Relaxed surfaces of Ba3Ti3O8 (Cmcm)

Miller indices refer to the conventional cell with roughly a = 5.7 Å, b = 9.9 Å, c = 13.9 Å. A slab's termination, or an adsorbate's site, needn't be the most stable one. Unless it was free, the lattice is the bulk crystal's, which may come from another functional.

A (001) slab (12 Ba, 32 O and 12 Ti atoms, net moment 6.1 μB), relaxed in RPBE:
56
Lattice="5.8548 0 0 0.0601 10.1059 0 0 0 30.1376" pbc="T T F"
O 2.649 9.007 7.744
O 0.199 2.662 7.787
Ba 0.242 0.164 7.924
Ti 0.094 3.313 9.444
Ti 3.002 8.548 9.431
O 4.594 9.33 10.034
O 3.002 6.812 10.14
O 1.532 4.219 10.223
O 4.467 4.218 10.16
O 1.602 9.378 10.315
O 0.067 1.7 10.37
Ba 0.09 6.697 10.357
Ba 3.029 1.805 10.46
Ti 3.006 5.099 11.373
Ti 0.044 0.02 11.597
O 4.467 5.923 12.55
O 3.026 3.369 12.644
O 1.55 5.963 12.59
O 0.097 8.438 12.608
O 1.472 0.848 12.706
O 4.418 0.839 12.662
Ba 0.078 3.4 12.891
Ba 3.02 8.441 12.926
Ti 5.885 6.701 13.629
Ti 2.915 1.691 13.712
Ba 2.957 5.05 15.009
O 0.141 5.264 15.014
O 4.684 7.57 15.032
O 3.038 0.211 15.123
O 1.727 2.517 15.105
Ba 0.06 10.103 15.128
Ti 5.872 6.744 16.426
Ti 2.927 1.648 16.508
Ba 0.062 3.388 17.212
Ba 3.035 8.453 17.246
O 4.429 5.901 17.431
O 4.447 0.91 17.547
O 2.994 3.385 17.529
O 1.52 5.892 17.476
O 0.129 8.422 17.494
O 1.509 0.87 17.588
Ti 3.002 5.073 18.54
Ti 0.048 0.046 18.765
Ba 0.132 6.858 19.678
Ba 2.987 1.644 19.781
O 4.5 4.325 19.823
O 3.025 6.753 19.767
O 4.489 9.272 19.915
O 0.044 1.759 19.998
O 1.57 9.27 19.977
O 1.637 4.277 20.104
Ti 0.044 3.495 20.706
Ti 3.052 8.366 20.694
Ba 3.2 5.217 22.213
O 5.546 3.954 22.394
O 3.156 7.715 22.35

A (001) slab with H added as an adsorbate (24 Ba, 1 H, 64 O and 24 Ti atoms, net moment 12.8 μB), relaxed in RPBE with the first 62 atoms held:
113
Lattice="-5.7947 10.1059 0 -5.9149 -10.1059 0 0 0 30.1376" pbc="T T F"
O -5.716 -7.444 6.537
O -9.121 -1.099 6.494
O -3.266 -1.099 6.494
O -5.656 2.662 6.537
Ba -11.467 0.164 6.674
Ba -5.612 0.164 6.674
Ti -5.82 -6.793 8.194
Ti -8.768 -1.558 8.181
Ti -2.913 -1.558 8.181
Ti -5.76 3.313 8.194
O -7.175 -0.775 8.784
O -1.321 -0.775 8.784
O -7.303 -5.888 8.91
O -8.768 -3.294 8.89
O -2.913 -3.294 8.89
O -7.243 4.218 8.91
O -4.383 -5.887 8.973
O -4.323 4.219 8.973
O -5.847 -8.406 9.12
Ba -5.825 -3.409 9.107
O -10.167 -0.728 9.065
O -4.313 -0.728 9.065
O -5.787 1.7 9.12
Ba -5.765 6.697 9.107
Ba -8.68 1.805 9.21
Ba -2.826 1.805 9.21
Ti -8.764 -5.007 10.123
Ti -8.704 5.099 10.123
Ti -11.665 0.02 10.347
Ti -5.81 0.02 10.347
O -7.303 -4.183 11.3
O -4.365 -4.143 11.34
O -7.243 5.923 11.3
O -4.305 5.963 11.34
O -5.818 -1.668 11.358
O -7.292 0.839 11.412
O -1.437 0.839 11.412
O -8.683 3.369 11.394
O -2.829 3.369 11.394
O -5.758 8.438 11.358
O -10.238 0.848 11.456
O -4.383 0.848 11.456
Ba -5.837 -6.706 11.641
Ba -5.777 3.4 11.641
Ba -8.75 -1.665 11.676
Ba -2.895 -1.665 11.676
Ti -5.885 -3.405 12.379
Ti -5.825 6.701 12.379
Ti -8.795 1.691 12.462
Ti -2.94 1.691 12.462
O -5.774 -4.842 13.764
O -7.086 -2.536 13.782
Ba -8.753 5.05 13.759
Ba -2.898 5.05 13.759
O -5.714 5.264 13.764
O -7.026 7.57 13.782
Ba -5.855 -0.003 13.878
O -8.672 0.211 13.873
O -2.817 0.211 13.873
O -9.983 2.517 13.855
O -4.128 2.517 13.855
Ba -5.795 10.103 13.878
Ti -5.867 -3.339 15.174
Ti -5.84 6.736 15.208
Ti -8.801 1.643 15.293
Ti -2.956 1.638 15.281
Ba -8.714 -1.661 16.031
Ba -2.889 -1.656 15.998
Ba -5.782 3.397 16.01
Ba -5.839 -6.688 16.066
O -4.337 -4.146 16.131
O -7.301 -4.228 16.217
O -5.796 -1.674 16.243
O -8.681 3.4 16.209
O -2.878 3.383 16.242
O -7.223 5.901 16.19
O -4.308 5.935 16.188
O -5.719 8.413 16.203
O -10.197 0.889 16.339
O -7.256 0.918 16.274
O -4.344 0.875 16.343
O -1.413 0.919 16.281
Ti -8.708 -5.08 17.339
Ti -2.943 -5.026 17.271
Ti -5.814 0.047 17.536
Ti -5.892 -9.989 17.562
Ba -5.739 6.862 18.445
O -4.426 -5.764 18.475
O -2.906 -3.351 18.481
Ba -5.808 -3.288 18.493
O -7.371 -5.911 18.568
O -8.729 -3.359 18.551
O -1.443 -0.821 18.648
Ba -8.75 1.657 18.634
Ba -2.84 1.693 18.556
O -7.299 4.293 18.596
O -5.908 -8.35 18.678
O -10.228 -0.838 18.695
O -7.303 -0.822 18.655
O -4.375 -0.839 18.719
O -5.818 1.761 18.747
O -4.298 4.308 18.767
Ti -8.747 -1.719 19.436
Ti -2.886 -1.747 19.426
Ti -5.849 3.51 19.45
Ti -5.711 -6.561 19.541
H -10.021 2.819 20.593
O -6.065 -5.434 20.922
Ba -8.56 -4.801 20.95
Ba -8.61 5.141 21.004
O -2.801 -2.39 21.072
O -8.698 -2.317 21.104
O -6.14 3.992 21.134

A (001) slab (24 Ba, 64 O and 24 Ti atoms, net moment 12.3 μB), relaxed in RPBE with the first 62 atoms held:
112
Lattice="-5.7947 10.1059 0 -5.9149 -10.1059 0 0 0 30.1376" pbc="T T F"
O -5.716 -7.444 6.537
O -9.121 -1.099 6.494
O -3.266 -1.099 6.494
O -5.656 2.662 6.537
Ba -11.467 0.164 6.674
Ba -5.612 0.164 6.674
Ti -5.82 -6.793 8.194
Ti -8.768 -1.558 8.181
Ti -2.913 -1.558 8.181
Ti -5.76 3.313 8.194
O -7.175 -0.775 8.784
O -1.321 -0.775 8.784
O -7.303 -5.888 8.91
O -8.768 -3.294 8.89
O -2.913 -3.294 8.89
O -7.243 4.218 8.91
O -4.383 -5.887 8.973
O -4.323 4.219 8.973
O -5.847 -8.406 9.12
Ba -5.825 -3.409 9.107
O -10.167 -0.728 9.065
O -4.313 -0.728 9.065
O -5.787 1.7 9.12
Ba -5.765 6.697 9.107
Ba -8.68 1.805 9.21
Ba -2.826 1.805 9.21
Ti -8.764 -5.007 10.123
Ti -8.704 5.099 10.123
Ti -11.665 0.02 10.347
Ti -5.81 0.02 10.347
O -7.303 -4.183 11.3
O -4.365 -4.143 11.34
O -7.243 5.923 11.3
O -4.305 5.963 11.34
O -5.818 -1.668 11.358
O -7.292 0.839 11.412
O -1.437 0.839 11.412
O -8.683 3.369 11.394
O -2.829 3.369 11.394
O -5.758 8.438 11.358
O -10.238 0.848 11.456
O -4.383 0.848 11.456
Ba -5.837 -6.706 11.641
Ba -5.777 3.4 11.641
Ba -8.75 -1.665 11.676
Ba -2.895 -1.665 11.676
Ti -5.885 -3.405 12.379
Ti -5.825 6.701 12.379
Ti -8.795 1.691 12.462
Ti -2.94 1.691 12.462
O -5.774 -4.842 13.764
O -7.086 -2.536 13.782
Ba -8.753 5.05 13.759
Ba -2.898 5.05 13.759
O -5.714 5.264 13.764
O -7.026 7.57 13.782
Ba -5.855 -0.003 13.878
O -8.672 0.211 13.873
O -2.817 0.211 13.873
O -9.983 2.517 13.855
O -4.128 2.517 13.855
Ba -5.795 10.103 13.878
Ti -5.891 -3.353 15.17
Ti -5.823 6.755 15.164
Ti -8.787 1.643 15.265
Ti -2.946 1.64 15.276
Ba -5.844 -6.708 15.977
Ba -8.736 -1.662 15.987
Ba -2.876 -1.665 15.99
Ba -5.794 3.402 15.966
O -7.338 -4.209 16.181
O -4.391 -4.216 16.229
O -5.785 -1.682 16.244
O -7.28 5.895 16.182
O -4.33 5.894 16.223
O -5.725 8.426 16.242
O -10.201 0.873 16.339
O -7.262 0.911 16.299
O -4.342 0.871 16.341
O -1.41 0.911 16.297
O -8.718 3.384 16.281
O -2.862 3.382 16.274
Ti -8.763 -5.032 17.288
Ti -8.702 5.075 17.288
Ti -11.663 0.045 17.515
Ti -5.811 0.043 17.521
Ba -5.784 -3.25 18.429
Ba -5.723 6.857 18.421
O -8.742 -3.355 18.517
O -2.885 -3.354 18.518
Ba -8.723 1.643 18.535
Ba -2.865 1.641 18.539
O -7.269 -5.785 18.568
O -7.211 4.321 18.576
O -5.869 -8.347 18.749
O -10.2 -0.837 18.724
O -7.279 -0.834 18.671
O -4.344 -0.838 18.728
O -1.425 -0.833 18.666
O -5.808 1.758 18.754
O -4.217 4.276 18.839
O -4.28 -5.827 18.862
Ti -8.72 -1.742 19.443
Ti -2.862 -1.741 19.443
Ti -5.873 -6.611 19.462
Ti -5.805 3.497 19.455
Ba -8.582 -4.89 20.963
Ba -8.501 5.22 20.964
O -6.241 -6.156 21.147
O -8.623 -2.393 21.1
O -2.759 -2.392 21.101
O -6.142 3.967 21.143

A (001) slab with N added as an adsorbate (24 Ba, 1 N, 64 O and 24 Ti atoms, net moment 11 μB), relaxed in RPBE with the first 62 atoms held:
113
Lattice="-5.7947 10.1059 0 -5.9149 -10.1059 0 0 0 30.1376" pbc="T T F"
O -5.716 -7.444 6.537
O -9.121 -1.099 6.494
O -3.266 -1.099 6.494
O -5.656 2.662 6.537
Ba -11.467 0.164 6.674
Ba -5.612 0.164 6.674
Ti -5.82 -6.793 8.194
Ti -8.768 -1.558 8.181
Ti -2.913 -1.558 8.181
Ti -5.76 3.313 8.194
O -7.175 -0.775 8.784
O -1.321 -0.775 8.784
O -7.303 -5.888 8.91
O -8.768 -3.294 8.89
O -2.913 -3.294 8.89
O -7.243 4.218 8.91
O -4.383 -5.887 8.973
O -4.323 4.219 8.973
O -5.847 -8.406 9.12
Ba -5.825 -3.409 9.107
O -10.167 -0.728 9.065
O -4.313 -0.728 9.065
O -5.787 1.7 9.12
Ba -5.765 6.697 9.107
Ba -8.68 1.805 9.21
Ba -2.826 1.805 9.21
Ti -8.764 -5.007 10.123
Ti -8.704 5.099 10.123
Ti -11.665 0.02 10.347
Ti -5.81 0.02 10.347
O -7.303 -4.183 11.3
O -4.365 -4.143 11.34
O -7.243 5.923 11.3
O -4.305 5.963 11.34
O -5.818 -1.668 11.358
O -7.292 0.839 11.412
O -1.437 0.839 11.412
O -8.683 3.369 11.394
O -2.829 3.369 11.394
O -5.758 8.438 11.358
O -10.238 0.848 11.456
O -4.383 0.848 11.456
Ba -5.837 -6.706 11.641
Ba -5.777 3.4 11.641
Ba -8.75 -1.665 11.676
Ba -2.895 -1.665 11.676
Ti -5.885 -3.405 12.379
Ti -5.825 6.701 12.379
Ti -8.795 1.691 12.462
Ti -2.94 1.691 12.462
O -5.774 -4.842 13.764
O -7.086 -2.536 13.782
Ba -8.753 5.05 13.759
Ba -2.898 5.05 13.759
O -5.714 5.264 13.764
O -7.026 7.57 13.782
Ba -5.855 -0.003 13.878
O -8.672 0.211 13.873
O -2.817 0.211 13.873
O -9.983 2.517 13.855
O -4.128 2.517 13.855
Ba -5.795 10.103 13.878
Ti -5.94 -3.379 15.225
Ti -5.808 6.769 15.198
Ti -8.811 1.633 15.316
Ti -2.969 1.649 15.293
Ba -5.824 -6.714 15.993
Ba -8.774 -1.655 16.022
Ba -2.877 -1.669 16.015
O -4.356 -4.155 16.055
O -5.755 -1.733 16.144
O -8.679 3.401 16.139
Ba -5.815 3.429 16.139
O -7.305 5.928 16.103
O -2.744 3.384 16.192
O -4.299 5.918 16.171
O -5.732 8.435 16.225
O -7.254 -4.203 16.253
O -10.224 0.891 16.31
O -7.279 0.918 16.287
O -4.351 0.897 16.329
O -1.425 0.887 16.311
Ti -8.7 5.076 17.256
Ti -2.989 4.992 17.408
Ti -5.917 -10.075 17.536
Ti -5.837 0.203 17.651
O -4.452 -5.827 18.36
O -2.991 -3.316 18.382
O -7.269 4.381 18.366
O -8.841 -3.37 18.542
Ba -5.822 -3.262 18.484
O -4.221 4.156 18.452
O -7.305 -0.847 18.618
Ba -2.857 1.696 18.592
Ba -5.866 6.753 18.632
O -10.248 -0.812 18.675
O -4.406 -0.804 18.702
O -1.472 -0.84 18.675
O -5.788 1.711 18.658
O -5.901 -8.342 18.757
O -7.394 -5.792 18.824
Ba -8.786 1.683 18.752
Ti -5.805 -6.566 19.415
Ti -2.952 -1.762 19.408
Ti -8.784 -1.722 19.395
Ti -6.245 3.585 19.789
O -7.682 2.914 20.695
N -5.717 4.988 20.779
O -2.983 -2.39 21.05
Ba -3.172 5.36 21.014
O -5.411 -6.072 21.067
O -8.792 -2.249 21.076
Ba -8.678 5.102 21.501

A (001) slab with N added as an adsorbate (24 Ba, 1 N, 64 O and 24 Ti atoms, net moment 11 μB), relaxed in RPBE with the first 62 atoms held:
113
Lattice="-5.7947 10.1059 0 -5.9149 -10.1059 0 0 0 30.1376" pbc="T T F"
O -5.716 -7.444 6.537
O -9.121 -1.099 6.494
O -3.266 -1.099 6.494
O -5.656 2.662 6.537
Ba -11.467 0.164 6.674
Ba -5.612 0.164 6.674
Ti -5.82 -6.793 8.194
Ti -8.768 -1.558 8.181
Ti -2.913 -1.558 8.181
Ti -5.76 3.313 8.194
O -7.175 -0.775 8.784
O -1.321 -0.775 8.784
O -7.303 -5.888 8.91
O -8.768 -3.294 8.89
O -2.913 -3.294 8.89
O -7.243 4.218 8.91
O -4.383 -5.887 8.973
O -4.323 4.219 8.973
O -5.847 -8.406 9.12
Ba -5.825 -3.409 9.107
O -10.167 -0.728 9.065
O -4.313 -0.728 9.065
O -5.787 1.7 9.12
Ba -5.765 6.697 9.107
Ba -8.68 1.805 9.21
Ba -2.826 1.805 9.21
Ti -8.764 -5.007 10.123
Ti -8.704 5.099 10.123
Ti -11.665 0.02 10.347
Ti -5.81 0.02 10.347
O -7.303 -4.183 11.3
O -4.365 -4.143 11.34
O -7.243 5.923 11.3
O -4.305 5.963 11.34
O -5.818 -1.668 11.358
O -7.292 0.839 11.412
O -1.437 0.839 11.412
O -8.683 3.369 11.394
O -2.829 3.369 11.394
O -5.758 8.438 11.358
O -10.238 0.848 11.456
O -4.383 0.848 11.456
Ba -5.837 -6.706 11.641
Ba -5.777 3.4 11.641
Ba -8.75 -1.665 11.676
Ba -2.895 -1.665 11.676
Ti -5.885 -3.405 12.379
Ti -5.825 6.701 12.379
Ti -8.795 1.691 12.462
Ti -2.94 1.691 12.462
O -5.774 -4.842 13.764
O -7.086 -2.536 13.782
Ba -8.753 5.05 13.759
Ba -2.898 5.05 13.759
O -5.714 5.264 13.764
O -7.026 7.57 13.782
Ba -5.855 -0.003 13.878
O -8.672 0.211 13.873
O -2.817 0.211 13.873
O -9.983 2.517 13.855
O -4.128 2.517 13.855
Ba -5.795 10.103 13.878
Ti -5.893 -3.36 15.226
Ti -5.769 6.77 15.19
Ti -8.788 1.64 15.285
Ti -2.955 1.647 15.336
Ba -5.836 -6.713 15.937
O -4.288 -4.044 15.98
Ba -8.746 -1.661 15.998
Ba -2.862 -1.664 16.027
O -8.647 3.416 16.125
Ba -5.752 3.427 16.108
O -4.214 5.989 16.051
O -7.213 -4.239 16.234
O -5.806 -1.704 16.177
O -1.38 0.902 16.242
O -2.767 3.394 16.198
O -5.713 8.445 16.213
O -10.182 0.904 16.333
O -7.271 0.932 16.288
O -7.197 5.892 16.264
O -4.34 0.905 16.358
Ti -8.646 5.003 17.335
Ti -8.788 -5.047 17.372
Ti -11.682 0.041 17.504
Ti -5.837 0.215 17.667
O -4.589 -5.77 18.17
O -4.418 4.36 18.307
O -8.783 -3.276 18.37
O -3.003 -3.36 18.531
Ba -5.887 -3.234 18.482
O -1.475 -0.85 18.613
Ba -8.734 1.694 18.598
O -7.634 4.202 18.62
Ba -5.778 6.766 18.576
O -5.867 -8.322 18.708
O -10.265 -0.806 18.676
O -7.33 -0.767 18.707
O -4.429 -0.808 18.705
O -5.87 1.769 18.673
O -7.421 -5.767 18.75
Ba -2.791 1.722 18.818
Ti -5.806 -6.55 19.328
Ti -8.809 -1.739 19.404
Ti -2.945 -1.713 19.401
Ti -5.368 3.512 19.78
N -4.022 3.008 20.761
O -5.903 5.074 20.778
O -5.121 -6.127 20.912
Ba -8.578 5.324 20.978
O -8.921 -2.36 21.054
O -2.896 -2.254 21.078
Ba -3.541 5.282 21.775

A (001) slab (24 Ba, 64 O and 24 Ti atoms, net moment 12 μB), relaxed in RPBE with the first 62 atoms held:
112
Lattice="-5.7947 10.1059 0 -5.9149 -10.1059 0 0 0 30.1376" pbc="T T F"
O -5.716 -7.444 6.537
O -9.121 -1.099 6.494
O -3.266 -1.099 6.494
O -5.656 2.662 6.537
Ba -11.467 0.164 6.674
Ba -5.612 0.164 6.674
Ti -5.82 -6.793 8.194
Ti -8.768 -1.558 8.181
Ti -2.913 -1.558 8.181
Ti -5.76 3.313 8.194
O -7.175 -0.775 8.784
O -1.321 -0.775 8.784
O -7.303 -5.888 8.91
O -8.768 -3.294 8.89
O -2.913 -3.294 8.89
O -7.243 4.218 8.91
O -4.383 -5.887 8.973
O -4.323 4.219 8.973
O -5.847 -8.406 9.12
Ba -5.825 -3.409 9.107
O -10.167 -0.728 9.065
O -4.313 -0.728 9.065
O -5.787 1.7 9.12
Ba -5.765 6.697 9.107
Ba -8.68 1.805 9.21
Ba -2.826 1.805 9.21
Ti -8.764 -5.007 10.123
Ti -8.704 5.099 10.123
Ti -11.665 0.02 10.347
Ti -5.81 0.02 10.347
O -7.303 -4.183 11.3
O -4.365 -4.143 11.34
O -7.243 5.923 11.3
O -4.305 5.963 11.34
O -5.818 -1.668 11.358
O -7.292 0.839 11.412
O -1.437 0.839 11.412
O -8.683 3.369 11.394
O -2.829 3.369 11.394
O -5.758 8.438 11.358
O -10.238 0.848 11.456
O -4.383 0.848 11.456
Ba -5.837 -6.706 11.641
Ba -5.777 3.4 11.641
Ba -8.75 -1.665 11.676
Ba -2.895 -1.665 11.676
Ti -5.885 -3.405 12.379
Ti -5.825 6.701 12.379
Ti -8.795 1.691 12.462
Ti -2.94 1.691 12.462
O -5.774 -4.842 13.764
O -7.086 -2.536 13.782
Ba -8.753 5.05 13.759
Ba -2.898 5.05 13.759
O -5.714 5.264 13.764
O -7.026 7.57 13.782
Ba -5.855 -0.003 13.878
O -8.672 0.211 13.873
O -2.817 0.211 13.873
O -9.983 2.517 13.855
O -4.128 2.517 13.855
Ba -5.795 10.103 13.878
Ti -5.866 -3.343 15.143
Ti -5.832 6.755 15.178
Ti -8.81 1.634 15.283
Ti -2.928 1.641 15.264
Ba -5.848 -6.709 15.942
Ba -8.738 -1.663 15.992
Ba -2.877 -1.66 15.986
Ba -5.796 3.388 16.002
O -7.337 -4.224 16.193
O -4.376 -4.212 16.192
O -5.787 -1.678 16.234
O -8.685 3.381 16.226
O -7.288 5.915 16.153
O -10.201 0.88 16.349
O -7.277 0.894 16.284
O -4.359 0.864 16.328
O -1.416 0.909 16.317
O -2.896 3.38 16.34
O -4.34 5.881 16.266
O -5.728 8.42 16.25
Ti -8.725 -5.011 17.285
Ti -8.697 5.074 17.257
Ti -11.684 0.028 17.54
Ti -5.813 0.038 17.49
Ba -5.78 -3.237 18.392
O -8.728 -3.379 18.544
O -2.928 -3.365 18.49
O -7.159 4.357 18.478
Ba -5.742 6.81 18.467
O -7.296 -5.804 18.624
O -7.288 -0.844 18.642
Ba -8.726 1.616 18.566
Ba -2.91 1.659 18.563
O -4.283 -5.881 18.669
O -10.204 -0.852 18.726
O -1.432 -0.857 18.691
O -4.359 -0.833 18.71
O -5.837 1.765 18.684
O -5.871 -8.373 18.797
O -4.291 4.258 19.295
Ti -5.826 -6.609 19.411
Ti -2.893 -1.762 19.438
Ti -8.719 -1.744 19.441
Ti -5.95 3.43 19.543
Ba -3.025 -4.962 21.002
Ba -8.426 -4.839 20.991
O -5.883 -5.99 21.098
O -8.6 -2.358 21.109
O -2.867 -2.419 21.089
O -6.746 3.591 21.128
